Relaxed structures: MgAg2SiS4

Hydrostatic pressure was applied to MgAg2SiS4. The atoms and the lattice relaxed at each pressure.

MgAg2SiS4 (I-42m), relaxed in SCAN+rVV10 (VASP):
{"group": "I-42m", "cell": {"a": 5.445, "c": 11.451}, "sites": [["Ag", "4d", 0, 0.5, 0.25], ["Mg", "2a", 0, 0, 0], ["S", "8i", 0.2241, 0.2241, 0.6093], ["Si", "2b", 0, 0, 0.5]]}

MgAg2SiS4 (I-42m), at 1 GPa, relaxed in r2SCAN (our DFT code):
{"group": "I-42m", "cell": {"a": 5.44, "c": 11.55}, "sites": [["Ag", "4d", 0, 0.5, 0.25], ["Mg", "2a", 0, 0, 0], ["S", "8i", 0.2242, 0.2242, 0.6087], ["Si", "2b", 0, 0, 0.5]]}

MgAg2SiS4 (I-42m), at 1 GPa, relaxed in PBEsol (VASP):
{"group": "I-42m", "cell": {"a": 5.452, "c": 11.19}, "sites": [["Ag", "4d", 0, 0.5, 0.25], ["Mg", "2a", 0, 0, 0], ["S", "8i", 0.2246, 0.2246, 0.6117], ["Si", "2b", 0, 0, 0.5]]}

MgAg2SiS4 (I-42m), at 1 GPa, relaxed in LDA (our DFT code):
{"group": "I-42m", "cell": {"a": 5.416, "c": 11.001}, "sites": [["Ag", "4d", 0, 0.5, 0.25], ["Mg", "2a", 0, 0, 0], ["S", "8i", 0.2253, 0.2253, 0.6127], ["Si", "2b", 0, 0, 0.5]]}

MgAg2SiS4 (I-42m), at 1 GPa, relaxed in r2SCAN+D3(BJ) (our DFT code):
{"group": "I-42m", "cell": {"a": 5.408, "c": 11.488}, "sites": [["Ag", "4d", 0, 0.5, 0.25], ["Mg", "2a", 0, 0, 0], ["S", "8i", 0.2247, 0.2247, 0.6089], ["Si", "2b", 0, 0, 0.5]]}

MgAg2SiS4 (I-42m), at 1 GPa, relaxed in SCAN+rVV10 (VASP):
{"group": "I-42m", "cell": {"a": 5.421, "c": 11.392}, "sites": [["Ag", "4d", 0, 0.5, 0.25], ["Mg", "2a", 0, 0, 0], ["S", "8i", 0.2246, 0.2246, 0.6095], ["Si", "2b", 0, 0, 0.5]]}

MgAg2SiS4 (I-42m), at 1 GPa, relaxed in HSE06 (VASP):
{"group": "I-42m", "cell": {"a": 5.442, "c": 11.587}, "sites": [["Ag", "4d", 0, 0.5, 0.25], ["Mg", "2a", 0, 0, 0], ["S", "8i", 0.2237, 0.2237, 0.6078], ["Si", "2b", 0, 0, 0.5]]}

MgAg2SiS4 (I-42m), at 2 GPa, relaxed in r2SCAN (our DFT code):
{"group": "I-42m", "cell": {"a": 5.414, "c": 11.499}, "sites": [["Ag", "4d", 0, 0.5, 0.25], ["Mg", "2a", 0, 0, 0], ["S", "8i", 0.2246, 0.2246, 0.6089], ["Si", "2b", 0, 0, 0.5]]}

MgAg2SiS4 (I-42m), at 2 GPa, relaxed in PBEsol (VASP):
{"group": "I-42m", "cell": {"a": 5.428, "c": 11.142}, "sites": [["Ag", "4d", 0, 0.5, 0.25], ["Mg", "2a", 0, 0, 0], ["S", "8i", 0.225, 0.225, 0.6119], ["Si", "2b", 0, 0, 0.5]]}

MgAg2SiS4 (I-42m), at 2 GPa, relaxed in LDA (our DFT code):
{"group": "I-42m", "cell": {"a": 5.394, "c": 10.954}, "sites": [["Ag", "4d", 0, 0.5, 0.25], ["Mg", "2a", 0, 0, 0], ["S", "8i", 0.2257, 0.2257, 0.6128], ["Si", "2b", 0, 0, 0.5]]}

MgAg2SiS4 (I-42m), at 2 GPa, relaxed in r2SCAN+D3(BJ) (our DFT code):
{"group": "I-42m", "cell": {"a": 5.383, "c": 11.44}, "sites": [["Ag", "4d", 0, 0.5, 0.25], ["Mg", "2a", 0, 0, 0], ["S", "8i", 0.2251, 0.2251, 0.6092], ["Si", "2b", 0, 0, 0.5]]}

MgAg2SiS4 (I-42m), at 2 GPa, relaxed in SCAN+rVV10 (VASP):
{"group": "I-42m", "cell": {"a": 5.396, "c": 11.348}, "sites": [["Ag", "4d", 0, 0.5, 0.25], ["Mg", "2a", 0, 0, 0], ["S", "8i", 0.225, 0.225, 0.6097], ["Si", "2b", 0, 0, 0.5]]}

MgAg2SiS4 (I-42m), at 2 GPa, relaxed in HSE06 (VASP):
{"group": "I-42m", "cell": {"a": 5.415, "c": 11.53}, "sites": [["Ag", "4d", 0, 0.5, 0.25], ["Mg", "2a", 0, 0, 0], ["S", "8i", 0.2242, 0.2242, 0.6081], ["Si", "2b", 0, 0, 0.5]]}

MgAg2SiS4 (I-42m), at 4 GPa, relaxed in r2SCAN (our DFT code):
{"group": "I-42m", "cell": {"a": 5.365, "c": 11.409}, "sites": [["Ag", "4d", 0, 0.5, 0.25], ["Mg", "2a", 0, 0, 0], ["S", "8i", 0.2254, 0.2254, 0.6093], ["Si", "2b", 0, 0, 0.5]]}

MgAg2SiS4 (I-42m), at 4 GPa, relaxed in PBEsol (VASP):
{"group": "I-42m", "cell": {"a": 5.386, "c": 11.044}, "sites": [["Ag", "4d", 0, 0.5, 0.25], ["Mg", "2a", 0, 0, 0], ["S", "8i", 0.2258, 0.2258, 0.6121], ["Si", "2b", 0, 0, 0.5]]}

MgAg2SiS4 (I-42m), at 4 GPa, relaxed in LDA (our DFT code):
{"group": "I-42m", "cell": {"a": 5.355, "c": 10.868}, "sites": [["Ag", "4d", 0, 0.5, 0.25], ["Mg", "2a", 0, 0, 0], ["S", "8i", 0.2265, 0.2265, 0.6129], ["Si", "2b", 0, 0, 0.5]]}

MgAg2SiS4 (I-42m), at 4 GPa, relaxed in r2SCAN+D3(BJ) (our DFT code):
{"group": "I-42m", "cell": {"a": 5.336, "c": 11.358}, "sites": [["Ag", "4d", 0, 0.5, 0.25], ["Mg", "2a", 0, 0, 0], ["S", "8i", 0.2259, 0.2259, 0.6095], ["Si", "2b", 0, 0, 0.5]]}

MgAg2SiS4 (I-42m), at 4 GPa, relaxed in SCAN+rVV10 (VASP):
{"group": "I-42m", "cell": {"a": 5.353, "c": 11.262}, "sites": [["Ag", "4d", 0, 0.5, 0.25], ["Mg", "2a", 0, 0, 0], ["S", "8i", 0.2259, 0.2259, 0.61], ["Si", "2b", 0, 0, 0.5]]}

MgAg2SiS4 (I-42m), at 4 GPa, relaxed in HSE06 (VASP):
{"group": "I-42m", "cell": {"a": 5.367, "c": 11.429}, "sites": [["Ag", "4d", 0, 0.5, 0.25], ["Mg", "2a", 0, 0, 0], ["S", "8i", 0.225, 0.225, 0.6086], ["Si", "2b", 0, 0, 0.5]]}
